Relaxed point defects in Zr3Pd5 (P4/nmm)

Each is one defect in a periodic cell, named by the atoms that it adds and removes. Nearby atoms may have rearranged, and its site needn't be the most stable one. Unless it was free, the lattice is the bulk crystal's, which may come from another functional.

One interstitial H atom (HPd20Zr12), relaxed in r2SCAN with the lattice free:
33
Lattice="-3.4467 -3.4467 0 -3.4467 0 23.7433 0 0 -47.4866" pbc="T T T"
Zr -2.615 -2.584 -46.432
Pd -2.602 -2.584 -43.538
Pd -2.589 -2.584 -40.716
Pd -0.859 -0.859 -36.377
Pd -2.585 -2.584 -32.032
Zr -2.589 -2.584 -29.112
Pd -2.593 -2.584 -26.15
H -4.306 -2.584 -23.744
Pd -4.306 -0.872 -21.339
Pd -0.859 -0.85 -21.339
Zr -4.306 -0.867 -18.377
Zr -0.859 -0.855 -18.377
Pd -4.306 -0.863 -15.457
Pd -0.859 -0.859 -15.457
Zr -6.03 -2.584 -14.045
Pd -6.027 -2.584 -11.112
Pd -2.585 -2.584 -11.112
Zr -4.306 -0.862 -9.701
Pd -4.306 -0.867 -6.773
Pd -0.859 -0.855 -6.773
Pd -4.306 -0.881 -3.951
Pd -0.859 -0.842 -3.951
Zr -4.306 -0.893 -1.057
Zr -0.859 -0.829 -1.057
Zr -5.997 -2.584 1.055
Pd -6.01 -2.584 3.949
Pd -6.023 -2.584 6.77
Zr -6.029 -2.584 9.699
Pd -4.306 -0.863 11.11
Zr -4.306 -0.861 14.042
Pd -6.027 -2.584 15.454
Zr -6.023 -2.584 18.375
Pd -6.019 -2.584 21.337
